Relaxed surfaces of SrCu4Zn2 (P21/c)

Miller indices refer to the conventional cell with roughly a = 5.2 Å, b = 10.3 Å, c = 8.3 Å, beta = 93.0°. A slab's termination, or an adsorbate's site, needn't be the most stable one. Unless it was free, the lattice is the bulk crystal's, which may come from another functional.

A (10-1) slab (48 Cu, 12 Sr and 24 Zn atoms), relaxed in r2SCAN:
84
Lattice="9.3636 0 0 0 10.3826 0 0 0 28.2113" pbc="T T F"
Cu 6.868 5.105 7.844
Cu 2.53 6.176 7.928
Sr 1.002 0.567 8.009
Zn 6.121 2.755 8.105
Cu 4.316 4.474 8.131
Sr 5.85 9.848 8.237
Zn 1.85 3.778 8.295
Cu 3.794 2.119 8.43
Cu 8.478 3.157 8.427
Zn 5.074 6.735 8.747
Zn 0.668 7.703 8.715
Cu 9.351 5.361 8.814
Cu 7.625 7.165 8.914
Cu 3.066 8.311 8.93
Cu 3.352 0.143 9.945
Cu 8.514 9.335 9.965
Zn 7.771 1.386 10.253
Cu 5.181 1.871 10.44
Cu 0.435 3.359 10.435
Zn 2.795 2.539 10.564
Sr 6.768 4.552 10.617
Sr 2.547 5.754 10.744
Cu 0.835 0.981 11.012
Zn 6.555 7.815 10.992
Zn 1.597 8.941 10.97
Cu 9.012 7.115 11.052
Cu 4.203 8.438 11.096
Cu 6.002 10.188 11.334
Cu 9.32 5.025 12.304
Cu 5.042 6.226 12.43
Zn 8.752 2.581 12.6
Cu 6.344 1.865 12.65
Cu 1.728 3.219 12.703
Zn 4.316 3.745 12.722
Sr 3.409 0.578 12.903
Sr 8.493 9.748 12.975
Zn 7.533 6.602 13.255
Zn 3.117 7.745 13.286
Cu 5.576 8.457 13.261
Cu 0.75 7.131 13.354
Cu 6.84 4.114 13.495
Cu 2.51 5.335 13.699
Cu 5.944 0.144 14.512
Cu 1.615 9.306 14.716
Cu 7.705 1.94 14.857
Zn 5.337 2.554 14.926
Zn 0.922 1.411 14.956
Cu 2.879 3.266 14.951
Sr 9.326 4.557 15.237
Sr 5.046 5.77 15.308
Cu 6.727 8.41 15.509
Zn 4.139 8.936 15.489
Cu 2.111 7.057 15.561
Zn 9.066 7.772 15.611
Cu 3.412 1.035 15.781
Cu 8.498 10.216 15.907
Cu 2.453 4.996 16.878
Cu 4.252 3.246 17.116
Cu 8.806 1.924 17.159
Zn 1.9 2.624 17.219
Zn 6.858 3.75 17.241
Cu 7.619 6.172 17.2
Sr 5.908 0.563 17.467
Zn 5.66 7.73 17.647
Sr 1.687 9.743 17.595
Cu 3.274 7.062 17.771
Cu 8.02 8.55 17.776
Zn 0.684 6.578 17.958
Cu 9.305 4.144 18.246
Cu 5.103 5.335 18.266
Cu 0.83 1.974 19.298
Cu 5.388 3.119 19.281
Cu 8.467 0.17 19.397
Zn 3.381 1.543 19.465
Zn 7.787 2.511 19.496
Cu 4.661 7.311 19.782
Cu 9.341 8.348 19.785
Zn 6.605 8.969 19.916
Sr 2.605 4.657 19.975
Zn 2.333 7.946 20.106
Cu 4.139 9.666 20.08
Sr 7.452 5.759 20.203
Cu 5.925 0.985 20.284
Cu 1.587 10.296 20.367

A (110) slab (48 Cu, 12 Sr and 24 Zn atoms), relaxed in r2SCAN:
84
Lattice="8.2138 0 0 0.407 11.5987 0 0 0 28.5125" pbc="T T F"
Sr 6.759 7.119 7.669
Sr 6.455 1.185 7.975
Zn 1.398 0.346 8.232
Zn 3.292 6.113 8.24
Cu 4.828 4.016 8.325
Cu 8.338 9.928 8.41
Cu 3.385 1.911 8.53
Cu 1.431 7.703 8.621
Cu 0.979 2.823 8.767
Cu 1.008 5.302 8.94
Cu 4.082 11.044 8.927
Cu 4.16 8.31 9.177
Zn 7.059 4.078 9.416
Zn 6.155 9.856 9.513
Zn 2.129 9.779 9.686
Cu 5.199 5.862 9.791
Zn 2.956 4.039 9.863
Cu 4.986 2.771 10.42
Cu 8.201 11.185 10.536
Cu 7.671 6.283 10.567
Cu 8.179 8.667 10.563
Cu 5.166 0.375 10.667
Sr 2.141 1.204 11.064
Cu 0.721 4.023 11.106
Cu 4.115 9.815 11.172
Sr 2.506 6.866 11.264
Zn 5.757 7.803 11.253
Zn 7.108 1.827 11.485
Zn 1.595 9.842 12.333
Sr 6.099 4.744 12.565
Cu 4.649 1.696 12.725
Zn 2.868 3.892 12.699
Cu 7.81 7.51 12.798
Sr 6.637 10.405 12.955
Cu 0.834 5.332 13.245
Cu 3.688 11.126 13.214
Cu 0.452 0.516 13.269
Cu 0.485 2.934 13.373
Cu 3.684 8.668 13.416
Cu 3.655 6 13.936
Zn 5.685 7.565 14.216
Zn 2.528 1.729 14.296
Zn 6.645 1.769 14.251
Zn 1.569 7.526 14.262
Cu 4.558 3.294 14.577
Cu 4.53 0.626 15.097
Cu 7.729 6.36 15.14
Cu 7.761 8.778 15.244
Cu 7.379 3.962 15.268
Cu 4.933 9.767 15.298
Sr 1.984 10.487 15.558
Cu 0.403 1.784 15.715
Zn 5.346 5.402 15.814
Cu 3.564 7.598 15.787
Sr 2.114 4.55 15.947
Zn 7.026 11.051 16.18
Zn 1.106 7.467 17.028
Sr 5.708 2.428 17.248
Zn 2.457 1.491 17.259
Cu 4.505 11.077 17.34
Cu 7.493 5.271 17.406
Sr 6.073 8.09 17.449
Cu 3.048 8.919 17.846
Cu 0.035 0.627 17.949
Cu 0.543 3.011 17.946
Cu 0.42 9.707 17.977
Cu 3.227 6.523 18.093
Zn 5.258 5.255 18.65
Cu 3.014 3.432 18.722
Zn 6.492 11.113 18.827
Zn 2.465 11.037 19
Zn 1.154 5.216 19.096
Cu 4.053 0.984 19.336
Cu 7.206 3.992 19.573
Cu 4.538 9.849 19.585
Cu 7.234 6.471 19.746
Cu 6.783 1.591 19.892
Cu 4.829 7.383 19.983
Cu 8.497 10.965 20.102
Cu 3.386 5.278 20.188
Zn 4.922 3.181 20.273
Zn 6.816 8.948 20.28
Sr 1.759 8.109 20.538
Sr 1.455 2.176 20.844

A (100) slab (32 Cu, 8 Sr and 16 Zn atoms), relaxed in r2SCAN:
56
Lattice="8.2138 0 0 0 10.3826 0 0 0 25.7197" pbc="T T F"
Cu 7.871 7.186 7.992
Cu 3.764 8.388 7.992
Sr 2.16 0.759 8.409
Sr 6.267 4.432 8.409
Zn 1.717 7.769 9.023
Zn 5.824 7.805 9.023
Cu 0.996 5.416 9.075
Cu 5.103 10.158 9.075
Zn 7.014 1.312 9.347
Zn 2.908 3.88 9.347
Cu 3.756 6.2 9.305
Cu 7.863 9.374 9.305
Cu 4.655 1.912 10.182
Cu 0.548 3.28 10.182
Cu 7.83 7.161 10.432
Cu 3.723 8.413 10.432
Cu 0.651 0.989 10.974
Cu 4.758 4.202 10.974
Zn 5.384 6.607 11.331
Zn 1.277 8.967 11.331
Cu 3.223 0.208 11.35
Cu 7.33 4.983 11.35
Zn 2.6 2.621 11.582
Zn 6.707 2.571 11.582
Sr 2.153 5.851 11.85
Sr 6.259 9.722 11.85
Cu 4.561 1.809 12.805
Cu 0.455 3.382 12.805
Cu 7.352 7.001 12.915
Cu 3.245 8.573 12.915
Sr 1.547 0.66 13.869
Sr 5.654 4.531 13.869
Zn 1.1 7.812 14.138
Zn 5.207 7.762 14.138
Zn 6.53 1.415 14.388
Zn 2.423 3.776 14.388
Cu 0.477 5.4 14.37
Cu 4.584 10.174 14.37
Cu 3.049 6.18 14.746
Cu 7.156 9.394 14.746
Cu 4.084 1.97 15.287
Cu 8.191 3.222 15.287
Cu 7.259 7.103 15.538
Cu 3.152 8.471 15.538
Cu 8.158 1.009 16.414
Cu 4.051 4.182 16.414
Zn 4.899 6.503 16.373
Zn 0.792 9.071 16.373
Cu 2.704 0.225 16.644
Cu 6.811 4.966 16.644
Zn 1.983 2.577 16.696
Zn 6.09 2.614 16.696
Sr 1.54 5.95 17.311
Sr 5.647 9.624 17.311
Cu 4.043 1.995 17.727
Cu 8.15 3.196 17.727

A (11-1) slab (48 Cu, 12 Sr and 24 Zn atoms), relaxed in r2SCAN:
84
Lattice="9.3636 0 0 -2.5154 11.3299 0 0 0 27.5053" pbc="T T F"
Sr 0.921 1.751 7.59
Sr -0.023 7.177 7.719
Cu 3.761 2.968 8.416
Zn 6.158 3.543 8.401
Cu -0.843 4.044 8.756
Cu 6.009 10.735 8.825
Cu 3.55 0.448 8.945
Zn 1.838 4.584 8.856
Cu 4.318 5.242 8.946
Cu 6.776 5.91 8.918
Cu 6.611 8.392 8.891
Zn 4.176 8.916 8.851
Cu 1.694 9.412 9.237
Zn -0.837 10.037 9.184
Cu 2.605 6.983 9.355
Zn 7.718 1.603 9.772
Cu 3.509 11.029 9.836
Cu 5.172 1.92 10.131
Cu 0.041 5.596 10.337
Cu 0.774 0.785 10.372
Zn 2.747 2.377 10.452
Zn 5.076 7.018 10.498
Cu 0.413 3.178 10.685
Cu 7.657 7.316 10.798
Zn 0.656 7.914 10.892
Cu 3.079 8.567 11.187
Sr 6.751 4.288 11.358
Sr 5.952 9.92 11.536
Sr 0.921 11.012 11.819
Sr 2.625 5.293 11.904
Cu 6.336 0.923 12.084
Zn 8.716 1.661 12.438
Cu 1.715 2.146 12.697
Cu -0.343 6.412 12.736
Zn 4.305 2.643 12.942
Cu -0.857 8.796 12.878
Cu 0.012 4.02 13.032
Zn 6.575 7.055 13.058
Cu 3.408 9.922 13.176
Cu 4.204 7.567 13.265
Zn 1.62 8.067 13.437
Cu 5.084 5.026 13.732
Cu 6.795 2.673 13.773
Zn -1.62 10.962 14.068
Cu 7.675 0.132 14.24
Cu 5.956 9.107 14.33
Zn 5.304 0.644 14.448
Cu 2.503 3.679 14.474
Zn 7.574 5.057 14.563
Cu 0.857 10.233 14.627
Cu 2.858 1.288 14.769
Cu 0.8 5.553 14.809
Zn 3.163 6.038 15.067
Cu 5.543 6.776 15.421
Sr -0.109 2.406 15.601
Sr -0.921 8.017 15.686
Sr 3.411 9.109 15.969
Sr 5.128 3.411 16.147
Cu 6.285 10.462 16.318
Zn -0.656 11.115 16.613
Cu 4.222 0.384 16.707
Cu 2.102 4.521 16.82
Zn 6.803 0.681 17.007
Zn -0.231 5.323 17.054
Cu 1.742 6.914 17.133
Cu 2.475 2.103 17.168
Cu 6.707 5.779 17.374
Zn 4.161 6.096 17.733
Cu 5.855 8.001 17.669
Cu -0.089 0.716 18.15
Zn 0.837 8.992 18.321
Cu -1.694 9.617 18.269
Cu 5.103 1.789 18.588
Cu 7.561 2.457 18.559
Zn 0.677 3.115 18.649
Cu -1.034 7.251 18.56
Cu 2.753 10.637 18.615
Cu 3.359 3.655 18.749
Cu 3.355 8.294 18.68
Zn 5.187 10.113 18.655
Zn 5.721 4.156 19.104
Cu 8.118 4.732 19.089
Sr 2.538 0.522 19.786
Sr 1.595 5.949 19.915
